Relaxed point defects in Si30C28BN (P3)

Each is one defect in a periodic cell, named by the atoms that it adds and removes. Nearby atoms may have rearranged, and its site needn't be the most stable one. Unless it was free, the lattice is the bulk crystal's, which may come from another functional.

Si in place of one C atom (B3C83N3Si91, charge +1, atomic moments summing to 0.6 μB), loosely relaxed in r2SCAN:
180
Lattice="8.0059 4.6222 0 0 9.2444 0 0 0 25.2156" pbc="T T T"
N 2.675 1.544 1.86
B 0 3.086 1.897
B 5.337 3.086 1.875
C 2.685 4.636 1.857
N 0.001 6.183 1.861
N 5.328 6.173 1.861
B 2.668 7.706 1.872
C 0.016 9.237 1.856
C 5.332 9.25 1.856
Si 1.844 3.095 2.469
Si 4.44 4.647 2.518
Si 1.777 6.147 2.513
Si 7.093 6.112 2.467
Si 4.467 7.724 2.515
Si 1.773 9.267 2.515
Si 7.087 9.307 2.469
Si 4.447 10.769 2.518
Si 7.138 12.347 2.519
C 1.867 3.079 4.348
C 7.074 6.115 4.349
C 7.088 9.333 4.346
C 4.445 4.666 4.425
C 1.762 6.154 4.422
C 4.482 7.708 4.423
C 1.778 9.286 4.422
C 4.432 10.779 4.422
C 7.152 12.33 4.425
Si 0.006 3.097 4.638
Si 0.008 0.007 5.041
Si 5.341 3.092 5.012
Si 2.673 4.63 5.033
Si 2.672 7.711 5.01
Si 5.338 9.255 5.043
Si 2.676 1.544 5.062
Si 0.004 6.172 5.053
Si 5.339 6.175 5.055
Si 7.999 7.675 6.809
C 5.341 3.093 6.926
C 2.693 4.623 6.944
C 2.669 7.705 6.929
C 0.002 9.209 6.945
C 5.298 9.282 6.947
C 5.314 6.149 6.953
C 2.72 10.766 6.956
C 7.994 10.814 6.955
Si 3.575 3.072 7.584
Si 6.23 4.617 7.583
Si 3.552 6.178 7.59
Si 0.899 7.708 7.586
Si 3.559 9.243 7.581
Si 6.211 10.798 7.584
Si 1.019 1.37 7.674
Si 0.995 4.824 7.698
Si 6.015 7.744 7.68
C 0.909 1.508 9.527
C 3.56 3.077 9.469
C 0.898 4.636 9.528
C 6.227 4.62 9.468
C 3.552 6.161 9.478
C 0.893 7.697 9.477
C 6.193 7.705 9.528
C 3.555 9.234 9.477
C 6.223 10.784 9.469
Si 1.789 3.068 10.123
Si 4.448 4.614 10.111
Si 7.113 6.152 10.117
Si 7.102 9.247 10.126
Si 4.444 10.777 10.113
Si 7.113 12.32 10.111
Si 1.787 6.175 10.153
Si 4.425 7.698 10.151
Si 1.787 9.221 10.15
C 1.777 3.071 12.005
C 4.443 4.613 11.999
C 1.778 6.157 12.023
C 7.112 6.152 12.002
C 4.434 7.692 12.023
C 1.78 9.224 12.023
C 7.111 9.236 12.006
C 4.442 10.772 12.001
C 7.114 12.315 12
Si 0.887 1.532 12.632
Si 3.557 3.074 12.63
Si 0.887 4.614 12.634
Si 6.224 4.615 12.628
Si 3.557 6.154 12.645
Si 0.885 7.696 12.645
Si 6.223 7.696 12.632
Si 3.556 9.237 12.645
Si 6.223 10.779 12.63
C 0.888 1.536 14.51
C 3.557 3.077 14.509
C 0.888 4.617 14.512
C 6.225 4.617 14.509
C 3.557 6.156 14.518
C 0.886 7.699 14.518
C 6.225 7.699 14.511
C 3.557 9.241 14.518
C 6.225 10.781 14.509
Si 2.668 1.541 15.144
Si -0.001 3.08 15.143
Si 5.337 3.08 15.142
Si 2.668 4.62 15.145
Si 8.005 4.622 15.144
Si 5.338 6.161 15.144
Si 2.668 7.702 15.146
Si 5.338 9.244 15.144
Si 8.004 10.783 15.145
C 0 0.004 17.03
C 2.67 1.544 17.03
C 0.001 3.084 17.03
C 5.339 3.085 17.03
C 2.669 4.624 17.031
C 0.001 6.165 17.031
C 5.34 6.166 17.03
C 2.67 7.706 17.032
C 5.339 9.247 17.031
Si 0.89 1.54 17.651
Si 3.558 3.081 17.651
Si 0.889 4.621 17.652
Si 6.227 4.622 17.652
Si 3.559 6.161 17.651
Si 0.889 7.703 17.651
Si 6.227 7.703 17.651
Si 3.558 9.244 17.651
Si 6.227 10.784 17.651
C 0.89 1.538 19.534
C 3.556 3.078 19.534
C 0.889 4.621 19.535
C 6.227 4.621 19.535
C 3.559 6.159 19.534
C 0.887 7.7 19.534
C 6.226 7.701 19.534
C 3.558 9.244 19.534
C 6.227 10.782 19.534
Si 1.776 3.076 20.161
Si 4.446 4.614 20.16
Si 1.78 6.158 20.16
Si 7.117 6.159 20.161
Si 4.445 7.699 20.159
Si 1.777 9.237 20.159
Si 7.115 9.237 20.161
Si 4.449 10.782 20.16
Si 7.113 12.321 20.16
C 1.773 3.075 22.054
C 4.446 4.609 22.052
C 1.78 6.156 22.051
C 7.118 6.158 22.054
C 4.442 7.697 22.051
C 1.776 9.232 22.051
C 7.115 9.231 22.054
C 4.449 10.78 22.052
C 7.11 12.319 22.052
Si 0.894 1.532 22.669
Si 3.55 3.074 22.668
Si 0.889 4.624 22.67
Si 6.227 4.625 22.669
Si 3.563 6.154 22.664
Si 0.882 7.696 22.664
Si 6.219 7.696 22.669
Si 3.558 9.247 22.664
Si 6.232 10.776 22.668
C 0.903 1.528 24.563
C 3.541 3.075 24.559
C 0.894 4.636 24.564
C 6.231 4.636 24.56
C 3.571 6.153 24.551
C 0.875 7.697 24.551
C 6.211 7.697 24.563
C 3.56 9.257 24.551
C 6.24 10.772 24.56
Si 0.001 3.084 25.174
Si 5.338 3.084 25.169
Si 2.675 4.63 25.181
Si 0.004 6.17 25.161
Si 5.333 6.164 25.16
Si 2.669 7.706 25.164
Si 0.006 9.241 25.181
Si 5.332 9.247 25.18
Si 2.674 10.781 25.16

Si in place of one C atom (B3C83N3Si91, charge +3, atomic moments summing to 0.6 μB), loosely relaxed in r2SCAN:
180
Lattice="8.0059 4.6222 0 0 9.2444 0 0 0 25.2156" pbc="T T T"
B 5.337 3.087 1.89
C 2.687 4.636 1.887
N -0.001 6.181 1.897
N 5.328 6.173 1.896
B 2.667 7.705 1.886
C 0.018 9.234 1.888
C 5.33 9.251 1.887
N 2.677 10.787 1.897
B 0 3.086 2.023
Si 1.905 3.086 2.491
Si 4.443 4.642 2.545
Si 7.057 6.065 2.489
Si 1.781 6.151 2.542
Si 4.458 7.725 2.543
Si 1.778 9.259 2.544
Si 7.064 9.363 2.49
Si 4.452 10.776 2.545
Si 7.13 12.347 2.546
Si 0.006 3.093 4.145
C 1.853 3.083 4.431
C 4.449 4.664 4.438
C 7.086 6.123 4.429
C 1.762 6.155 4.442
C 4.479 7.707 4.442
C 1.78 9.284 4.442
C 7.09 9.317 4.432
C 4.433 10.782 4.435
C 7.149 12.329 4.439
Si 5.342 3.092 5.039
Si 2.672 7.711 5.04
Si 2.686 4.652 5.074
Si 0.014 6.192 5.093
Si 5.317 6.174 5.092
Si 0.02 9.231 5.077
Si 5.314 9.254 5.079
Si 2.687 10.771 5.096
Si 8.003 7.691 6.673
C 5.342 3.091 6.935
C 2.67 7.707 6.943
C 2.717 4.639 6.957
C 5.3 6.14 6.965
C 0.001 9.197 6.956
C 5.292 9.287 6.957
C 2.726 10.767 6.966
C 7.996 10.837 6.967
Si 1.009 1.365 7.615
Si 3.579 3.079 7.598
Si 6.226 4.613 7.598
Si 0.997 4.815 7.632
Si 3.554 6.175 7.605
Si 0.899 7.708 7.603
Si 6.014 7.727 7.62
Si 3.557 9.242 7.6
Si 6.214 10.802 7.598
C 0.894 1.534 9.48
C 3.562 3.078 9.471
C 0.89 4.622 9.482
C 6.226 4.619 9.471
C 3.556 6.161 9.479
C 0.891 7.7 9.479
C 6.22 7.705 9.481
C 3.557 9.239 9.477
C 6.222 10.786 9.471
Si 1.789 3.075 10.111
Si 4.449 4.614 10.12
Si 1.787 6.175 10.138
Si 7.112 6.152 10.107
Si 4.429 7.701 10.137
Si 1.787 9.226 10.135
Si 7.107 9.25 10.113
Si 4.446 10.781 10.121
Si 7.111 12.322 10.12
C 1.775 3.071 11.995
C 4.444 4.611 12.001
C 1.775 6.152 12.01
C 7.113 6.154 11.993
C 4.442 7.693 12.01
C 1.775 9.232 12.009
C 7.112 9.234 11.996
C 4.443 10.774 12.002
C 7.112 12.316 12.001
Si 0.885 1.536 12.633
Si 3.556 3.074 12.632
Si 0.885 4.612 12.634
Si 6.225 4.616 12.631
Si 3.558 6.151 12.639
Si 0.882 7.697 12.64
Si 6.227 7.696 12.632
Si 3.557 9.24 12.641
Si 6.223 10.779 12.633
C 0.887 1.538 14.512
C 3.555 3.078 14.512
C 0.886 4.618 14.513
C 6.225 4.62 14.512
C 3.556 6.16 14.515
C 0.887 7.7 14.516
C 6.225 7.7 14.512
C 3.556 9.241 14.517
C 6.225 10.781 14.512
Si 2.667 1.539 15.149
Si 2.666 4.619 15.149
Si 8.004 4.621 15.149
Si 5.337 6.16 15.149
Si 8.004 7.701 15.15
Si 5.336 9.242 15.149
Si 8.003 10.782 15.15
Si 5.336 12.324 15.147
Si 2.667 7.701 15.151
C 0 0.004 17.039
C 2.669 1.544 17.038
C 0 3.085 17.039
C 5.338 3.085 17.038
C 2.668 4.626 17.038
C 0.001 6.166 17.039
C 5.338 6.167 17.038
C 2.669 7.707 17.04
C 5.337 9.248 17.039
Si 0.89 1.543 17.663
Si 3.557 3.084 17.662
Si 0.889 4.625 17.663
Si 6.227 4.625 17.663
Si 3.558 6.166 17.663
Si 0.89 7.706 17.663
Si 6.226 7.707 17.662
Si 3.558 9.247 17.664
Si 6.227 10.787 17.662
C 3.555 3.078 19.549
C 6.224 7.7 19.55
C 6.227 10.781 19.55
C 0.889 1.538 19.55
C 0.888 4.62 19.551
C 6.226 4.622 19.55
C 3.557 6.16 19.552
C 0.887 7.701 19.552
C 3.556 9.243 19.553
Si 1.774 3.078 20.175
Si 4.446 4.615 20.173
Si 1.778 6.158 20.176
Si 7.117 6.161 20.175
Si 4.446 7.7 20.175
Si 1.776 9.24 20.176
Si 7.115 9.237 20.174
Si 4.448 10.783 20.173
Si 7.112 12.323 20.173
C 1.771 3.074 22.077
C 4.446 4.608 22.071
C 1.778 6.154 22.08
C 7.118 6.158 22.078
C 4.445 7.696 22.08
C 1.775 9.235 22.08
C 7.114 9.231 22.077
C 4.449 10.78 22.071
C 7.109 12.319 22.071
Si 0.891 1.536 22.689
Si 3.551 3.073 22.678
Si 0.886 4.619 22.688
Si 6.226 4.623 22.679
Si 3.563 6.15 22.677
Si 0.879 7.696 22.677
Si 6.224 7.695 22.688
Si 3.559 9.247 22.678
Si 6.23 10.776 22.678
C 0.899 1.535 24.612
C 3.542 3.074 24.58
C 0.889 4.628 24.611
C 6.231 4.635 24.58
C 3.569 6.15 24.577
C 0.874 7.698 24.577
C 6.219 7.697 24.612
C 3.562 9.255 24.577
C 6.239 10.773 24.58
Si 0.001 3.083 25.213
Si 5.338 3.083 25.181
Si 2.678 4.625 25.195
Si -0.001 6.173 25.167
Si 5.331 6.159 25.169
Si 2.669 7.704 25.178
Si 0.001 9.238 25.196
Si 5.333 9.252 25.194
Si 2.68 10.781 25.168

Si in place of one N atom (B3C84N2Si91, charge +1), loosely relaxed in r2SCAN:
180
Lattice="8.0059 4.6222 0 0 9.2444 0 0 0 25.2156" pbc="T T T"
B 2.704 7.738 1.849
Si 2.786 10.845 1.824
B 5.285 3.099 1.852
C 7.951 4.629 1.885
C 2.66 4.715 1.879
N 5.331 6.164 1.909
B 7.99 7.696 1.866
C 5.42 9.19 1.888
N 8 10.807 1.901
Si 4.408 4.665 2.57
Si 1.761 6.19 2.554
Si 7.098 6.16 2.569
Si 4.497 7.709 2.571
Si 7.139 9.217 2.551
Si 7.101 12.302 2.57
Si 1.694 3.271 2.661
Si 1.613 9.046 2.701
Si 4.712 10.664 2.712
C 1.764 6.171 4.445
C 1.783 3.121 4.525
C 4.437 4.655 4.462
C 7.099 6.157 4.464
C 4.48 7.707 4.465
C 1.749 9.247 4.521
C 7.122 9.273 4.452
C 4.489 10.764 4.544
C 7.135 12.325 4.453
Si 2.675 1.558 5.098
Si 5.344 3.098 5.099
Si 2.667 4.645 5.12
Si 7.982 4.629 5.128
Si 0.002 6.166 5.109
Si 5.338 6.166 5.118
Si 2.682 7.699 5.096
Si 8 7.713 5.095
Si 5.365 9.231 5.141
C 2.671 1.544 6.976
C 5.342 3.094 6.975
C 2.671 4.638 6.987
C 7.996 4.625 6.99
C 0.001 6.168 6.978
C 5.338 6.166 6.989
C 2.675 7.703 6.971
C 7.998 7.706 6.974
C 5.35 9.235 7
Si 0.888 1.543 7.604
Si 3.558 3.085 7.603
Si 0.887 4.62 7.605
Si 6.222 4.624 7.621
Si 3.56 6.165 7.617
Si 0.891 7.704 7.605
Si 6.23 7.697 7.623
Si 3.561 9.244 7.605
Si 6.227 10.787 7.608
C 0.888 1.538 9.48
C 3.557 3.079 9.479
C 0.887 4.619 9.48
C 6.224 4.62 9.49
C 3.558 6.162 9.488
C 0.89 7.701 9.48
C 6.227 7.697 9.492
C 3.557 9.24 9.48
C 6.226 10.784 9.481
Si 1.777 3.075 10.111
Si 4.445 4.616 10.116
Si 1.777 6.157 10.113
Si 7.116 6.156 10.119
Si 4.446 7.698 10.118
Si 1.778 9.239 10.112
Si 7.114 9.238 10.114
Si 4.445 10.78 10.111
Si 7.115 12.32 10.114
C 1.776 3.072 11.995
C 4.444 4.613 11.998
C 1.775 6.153 11.995
C 7.114 6.152 12
C 4.444 7.694 11.999
C 1.776 9.235 11.995
C 7.113 9.235 11.996
C 4.444 10.776 11.995
C 7.114 12.316 11.996
Si 0.888 1.535 12.616
Si 3.556 3.076 12.615
Si 0.887 4.616 12.615
Si 6.225 4.615 12.617
Si 3.555 6.157 12.617
Si 0.888 7.698 12.616
Si 6.225 7.698 12.617
Si 3.556 9.239 12.616
Si 6.225 10.78 12.615
C 0.889 1.537 14.495
C 3.557 3.078 14.495
C 0.888 4.619 14.495
C 6.226 4.618 14.496
C 3.557 6.16 14.496
C 0.888 7.7 14.494
C 6.226 7.701 14.496
C 3.557 9.241 14.495
C 6.226 10.782 14.495
Si 0.001 -0.001 15.119
Si 2.669 1.541 15.12
Si 0.001 3.082 15.12
Si 5.337 3.081 15.12
Si 2.668 4.622 15.12
Si 0 6.163 15.119
Si 5.337 6.163 15.12
Si 2.668 7.704 15.12
Si 5.337 9.245 15.12
C 0.002 0.003 17.007
C 2.67 1.544 17.009
C 0.002 3.085 17.008
C 5.338 3.083 17.008
C 2.668 4.625 17.007
C 0.001 6.166 17.007
C 5.339 6.166 17.008
C 2.669 7.708 17.008
C 5.338 9.249 17.008
Si 0.89 1.54 17.622
Si 3.557 3.081 17.622
Si 0.888 4.623 17.624
Si 6.228 4.62 17.619
Si 3.556 6.162 17.618
Si 0.888 7.702 17.623
Si 6.228 7.705 17.619
Si 3.558 9.244 17.622
Si 6.229 10.784 17.623
C 0.888 1.536 19.508
C 3.556 3.079 19.508
C 0.887 4.623 19.512
C 6.227 4.618 19.501
C 3.555 6.159 19.5
C 0.885 7.697 19.511
C 6.226 7.701 19.501
C 3.558 9.241 19.509
C 6.23 10.781 19.511
Si 1.771 3.079 20.123
Si 4.449 4.621 20.115
Si 1.779 6.158 20.134
Si 7.109 6.157 20.118
Si 4.448 7.69 20.116
Si 1.776 9.232 20.123
Si 7.113 9.234 20.134
Si 4.451 10.781 20.123
Si 7.111 12.321 20.133
C 1.766 3.076 22.016
C 4.453 4.623 22.001
C 1.78 6.156 22.038
C 7.102 6.154 22.006
C 4.451 7.679 22.001
C 1.776 9.226 22.017
C 7.112 9.227 22.037
C 4.451 10.78 22.016
C 7.107 12.318 22.038
Si 0.868 1.527 22.597
Si 3.557 3.099 22.588
Si 0.888 4.623 22.649
Si 6.221 4.628 22.639
Si 3.568 6.152 22.638
Si 0.879 7.696 22.645
Si 6.215 7.688 22.643
Si 3.576 9.22 22.59
Si 6.228 10.771 22.646
C 0.861 1.525 24.465
C 3.552 3.119 24.453
C 3.572 6.151 24.549
C 3.592 9.216 24.452
C 0.889 4.636 24.554
C 6.225 4.634 24.553
C 0.868 7.699 24.555
C 6.212 7.689 24.552
C 6.236 10.769 24.555
Si 2.675 10.779 24.892
Si 5.32 3.078 25.121
Si 2.672 7.714 25.122
Si 0 0.008 25.165
Si 0.008 3.074 25.152
Si 2.664 4.629 25.173
Si 5.336 6.163 25.163
Si 5.34 9.238 25.179
Si 8.004 10.786 25.162

Si in place of one N atom (B3C84N2Si91, charge +3), loosely relaxed in r2SCAN:
180
Lattice="8.0059 4.6222 0 0 9.2444 0 0 0 25.2156" pbc="T T T"
Si 1.577 1.574 1.578
C 0.039 0.063 1.847
B 0.101 3.003 1.834
B 5.32 3.118 1.839
C 2.719 4.679 1.887
N 0.028 6.167 1.9
N 5.361 6.186 1.917
B 2.728 7.72 1.85
C 5.409 9.22 1.882
Si 4.463 4.68 2.585
Si 7.068 6.147 2.611
Si 1.786 6.189 2.582
Si 4.506 7.722 2.587
Si 7.171 9.25 2.555
Si 7.147 12.306 2.565
Si 4.678 10.754 2.656
Si 1.774 3.422 2.816
Si 1.752 9.01 2.824
C 7.14 9.263 4.434
C 7.156 12.328 4.441
C 4.454 4.664 4.465
C 1.783 6.164 4.465
C 7.118 6.156 4.474
C 4.49 7.701 4.469
C 4.457 10.767 4.477
C 1.807 3.131 4.579
C 1.773 9.233 4.598
Si 5.349 3.104 5.093
Si 0.017 6.166 5.126
Si 5.349 6.169 5.148
Si 7.999 7.712 5.134
Si 5.362 9.23 5.126
Si 2.688 10.788 5.15
Si 7.993 4.618 5.163
Si 2.703 4.667 5.184
Si 2.706 7.681 5.157
C 0.001 3.085 6.984
C 2.687 4.64 7.018
C 8 4.621 7.004
C 0.008 6.164 6.978
C 5.346 6.165 6.998
C 2.689 7.692 7.002
C 5.353 9.243 6.98
C 2.681 10.788 6.993
C 5.346 12.329 6.96
Si 0.893 1.539 7.629
Si 3.57 3.082 7.631
Si 0.895 4.623 7.631
Si 6.227 4.619 7.636
Si 0.898 7.699 7.631
Si 6.232 7.701 7.637
Si 3.571 9.24 7.631
Si 6.233 10.785 7.618
Si 3.575 6.165 7.66
C 0.89 1.537 9.486
C 3.564 3.077 9.488
C 0.89 4.618 9.488
C 6.224 4.615 9.492
C 3.564 6.159 9.507
C 0.892 7.697 9.488
C 6.228 7.7 9.492
C 3.563 9.239 9.488
C 6.228 10.782 9.48
Si 1.78 3.074 10.126
Si 4.448 4.614 10.136
Si 1.78 6.155 10.132
Si 7.115 6.154 10.128
Si 4.45 7.698 10.136
Si 1.779 9.236 10.125
Si 7.115 9.238 10.126
Si 4.449 10.778 10.127
Si 7.116 12.318 10.126
C 1.774 3.071 11.999
C 4.442 4.611 12.005
C 1.773 6.152 12.002
C 7.111 6.152 12
C 4.443 7.695 12.005
C 1.774 9.234 11.998
C 7.111 9.235 11.999
C 4.442 10.774 11.999
C 7.111 12.315 11.999
Si 0.885 1.534 12.622
Si 3.553 3.075 12.624
Si 0.884 4.616 12.622
Si 6.222 4.615 12.623
Si 3.553 6.156 12.624
Si 0.885 7.697 12.622
Si 6.222 7.697 12.623
Si 3.553 9.238 12.624
Si 6.222 10.779 12.621
C 0.881 1.537 14.498
C 3.549 3.077 14.498
C 0.881 4.618 14.497
C 6.219 4.618 14.498
C 3.55 6.16 14.498
C 0.881 7.701 14.497
C 6.219 7.701 14.498
C 3.549 9.242 14.498
C 6.219 10.782 14.495
Si 2.66 1.541 15.118
Si 5.329 3.08 15.115
Si 2.66 4.622 15.117
Si 7.998 4.622 15.117
Si 5.33 6.163 15.116
Si 2.66 7.704 15.117
Si 7.998 7.704 15.118
Si 5.329 9.246 15.115
Si 7.997 10.785 15.115
C 2.657 1.544 17.009
C 5.326 3.083 17.004
C 2.657 4.626 17.008
C 7.995 4.625 17.007
C 5.327 6.167 17.006
C 2.657 7.709 17.008
C 7.996 7.708 17.009
C 5.326 9.25 17.004
C 7.995 10.789 17.005
Si 0.876 1.54 17.608
Si 3.546 3.081 17.607
Si 0.876 4.625 17.609
Si 6.213 4.619 17.604
Si 3.545 6.163 17.607
Si 0.876 7.702 17.609
Si 6.213 7.708 17.604
Si 3.547 9.246 17.609
Si 6.215 10.785 17.609
C 0.87 1.538 19.505
C 3.541 3.08 19.503
C 0.872 4.625 19.506
C 6.208 4.616 19.494
C 3.541 6.161 19.501
C 0.871 7.698 19.505
C 6.206 7.707 19.496
C 3.544 9.244 19.505
C 6.213 10.783 19.508
Si 1.759 3.082 20.095
Si 4.43 4.62 20.097
Si 1.765 6.159 20.111
Si 7.082 6.16 20.084
Si 4.429 7.695 20.101
Si 1.763 9.232 20.096
Si 7.098 9.237 20.11
Si 4.434 10.783 20.105
Si 7.096 12.322 20.108
C 1.75 3.077 22.001
C 4.426 4.621 22.004
C 1.766 6.157 22.029
C 7.062 6.158 21.974
C 4.425 7.69 22.01
C 1.761 9.227 22.002
C 7.097 9.231 22.03
C 4.433 10.783 22.018
C 7.091 12.321 22.027
Si 0.833 1.528 22.504
Si 3.535 3.093 22.573
Si 0.876 4.625 22.609
Si 6.197 4.629 22.595
Si 3.549 6.154 22.619
Si 0.866 7.696 22.603
Si 6.194 7.695 22.605
Si 3.552 9.235 22.579
Si 6.214 10.776 22.619
C 0.798 1.524 24.362
C 3.529 3.102 24.476
C 0.886 4.638 24.546
C 6.191 4.635 24.531
C 0.864 7.694 24.537
C 6.186 7.7 24.549
C 3.564 9.242 24.489
C 6.226 10.773 24.547
C 3.553 6.154 24.556
Si 2.622 1.544 24.871
Si 7.986 7.709 25.04
Si 5.308 3.075 25.106
Si 7.969 4.61 25.052
Si 5.32 6.166 25.137
Si 2.657 7.72 25.118
Si 7.996 10.787 25.125
Si 2.664 4.62 25.156
Si 5.322 9.255 25.16

Si in place of one N atom (B3C84N2Si91, charge -1), relaxed in r2SCAN:
180
Lattice="8.0059 4.6222 0 0 9.2444 0 0 0 25.2156" pbc="T T T"
Si 2.659 1.548 1.882
B 5.345 3.092 1.877
C 7.932 4.583 1.888
C 2.671 4.709 1.885
N 0.003 6.17 1.895
N 5.337 6.168 1.895
B 2.68 7.696 1.881
B 7.992 7.706 1.878
C 5.415 9.205 1.888
Si 4.427 4.641 2.541
Si 7.124 6.14 2.543
Si 1.8 6.182 2.53
Si 4.472 7.73 2.544
Si 7.128 9.236 2.531
Si 7.097 12.337 2.527
Si 1.725 3.297 2.643
Si 1.624 9.104 2.648
Si 4.646 10.729 2.644
C 1.766 6.163 4.445
C 7.12 9.276 4.446
C 7.139 12.326 4.444
C 1.784 3.127 4.53
C 4.441 4.656 4.454
C 7.105 6.152 4.456
C 4.478 7.71 4.456
C 1.751 9.241 4.532
C 4.481 10.774 4.531
Si 2.671 1.549 5.065
Si 5.348 3.091 5.062
Si 2.67 4.646 5.102
Si 7.994 4.618 5.103
Si 0.003 6.17 5.078
Si 5.339 6.17 5.088
Si 2.671 7.702 5.063
Si 8.001 7.715 5.063
Si 5.357 9.244 5.102
C 2.67 1.544 6.973
C 5.342 3.094 6.966
C 2.674 4.636 6.988
C 7.995 4.624 6.989
C 0.002 6.167 6.971
C 5.339 6.166 6.981
C 2.677 7.699 6.968
C 7.998 7.706 6.966
C 5.347 9.239 6.988
Si 0.889 1.542 7.583
Si 3.56 3.082 7.583
Si 0.888 4.62 7.584
Si 6.223 4.623 7.598
Si 3.562 6.166 7.597
Si 0.893 7.703 7.585
Si 6.229 7.7 7.597
Si 3.558 9.243 7.583
Si 6.227 10.788 7.584
C 0.887 1.538 9.477
C 3.558 3.078 9.477
C 0.887 4.618 9.476
C 6.223 4.619 9.486
C 3.559 6.16 9.486
C 0.89 7.699 9.477
C 6.227 7.698 9.486
C 3.557 9.239 9.477
C 6.226 10.783 9.477
Si 1.777 3.074 10.097
Si 4.445 4.615 10.104
Si 1.777 6.155 10.1
Si 7.115 6.156 10.104
Si 4.446 7.697 10.104
Si 1.778 9.238 10.098
Si 7.114 9.238 10.1
Si 4.445 10.778 10.098
Si 7.115 12.319 10.1
C 1.776 3.071 11.992
C 4.444 4.611 11.996
C 1.775 6.152 11.993
C 7.114 6.152 11.996
C 4.445 7.694 11.996
C 1.776 9.234 11.993
C 7.113 9.234 11.993
C 4.445 10.775 11.992
C 7.114 12.315 11.994
Si 0.888 1.534 12.61
Si 3.556 3.074 12.61
Si 0.887 4.615 12.609
Si 6.225 4.615 12.611
Si 3.556 6.156 12.611
Si 0.888 7.697 12.609
Si 6.225 7.697 12.611
Si 3.556 9.238 12.61
Si 6.225 10.778 12.609
C 0.889 1.537 14.494
C 3.557 3.078 14.494
C 0.888 4.619 14.493
C 6.226 4.618 14.495
C 3.557 6.16 14.495
C 0.889 7.7 14.493
C 6.226 7.701 14.495
C 3.557 9.241 14.494
C 6.226 10.782 14.493
Si 2.669 1.541 15.122
Si 0.001 3.082 15.122
Si 2.668 4.622 15.121
Si 0 6.163 15.121
Si 5.337 6.163 15.122
Si 2.668 7.704 15.122
Si 0.001 9.244 15.121
Si 5.337 9.245 15.121
Si 5.337 12.325 15.122
C 0.003 0.003 17.008
C 2.67 1.545 17.008
C 0.003 3.086 17.009
C 5.339 3.084 17.009
C 2.669 4.626 17.008
C 0.002 6.167 17.008
C 5.339 6.167 17.008
C 2.669 7.709 17.009
C 5.339 9.25 17.008
Si 0.89 1.541 17.632
Si 3.558 3.082 17.632
Si 0.889 4.624 17.634
Si 6.228 4.621 17.629
Si 3.557 6.163 17.629
Si 0.889 7.703 17.634
Si 6.228 7.706 17.629
Si 3.559 9.245 17.632
Si 6.229 10.785 17.634
C 0.888 1.537 19.509
C 3.557 3.08 19.509
C 0.888 4.623 19.514
C 6.228 4.617 19.504
C 3.555 6.16 19.503
C 0.887 7.698 19.513
C 6.227 7.703 19.504
C 3.559 9.241 19.51
C 6.23 10.781 19.513
Si 1.773 3.078 20.141
Si 4.45 4.621 20.135
Si 7.108 6.157 20.135
Si 4.448 7.691 20.135
Si 1.776 9.233 20.142
Si 4.451 10.781 20.142
Si 1.78 6.158 20.152
Si 7.115 9.236 20.152
Si 7.113 12.32 20.152
C 1.768 3.075 22.021
C 4.452 4.622 22.008
C 1.78 6.156 22.043
C 7.1 6.154 22.008
C 4.449 7.681 22.009
C 1.776 9.225 22.021
C 7.114 9.228 22.042
C 4.452 10.779 22.021
C 7.108 12.317 22.042
Si 0.867 1.526 22.623
Si 3.56 3.095 22.622
Si 3.573 9.223 22.624
Si 0.891 4.621 22.675
Si 6.222 4.627 22.667
Si 3.568 6.152 22.667
Si 0.881 7.696 22.674
Si 6.216 7.689 22.667
Si 6.229 10.772 22.674
C 0.854 1.522 24.467
C 3.56 3.114 24.466
C 3.59 9.22 24.468
C 0.894 4.636 24.561
C 6.223 4.636 24.556
C 3.573 6.151 24.556
C 0.871 7.697 24.562
C 6.211 7.69 24.556
C 6.24 10.768 24.56
Si 2.668 1.541 24.937
Si 0.009 3.072 25.173
Si 5.325 3.078 25.172
Si 2.674 4.622 25.203
Si 8.002 4.625 25.203
Si 0 6.163 25.194
Si 5.337 6.163 25.19
Si 2.674 7.716 25.173
Si 5.338 9.241 25.204
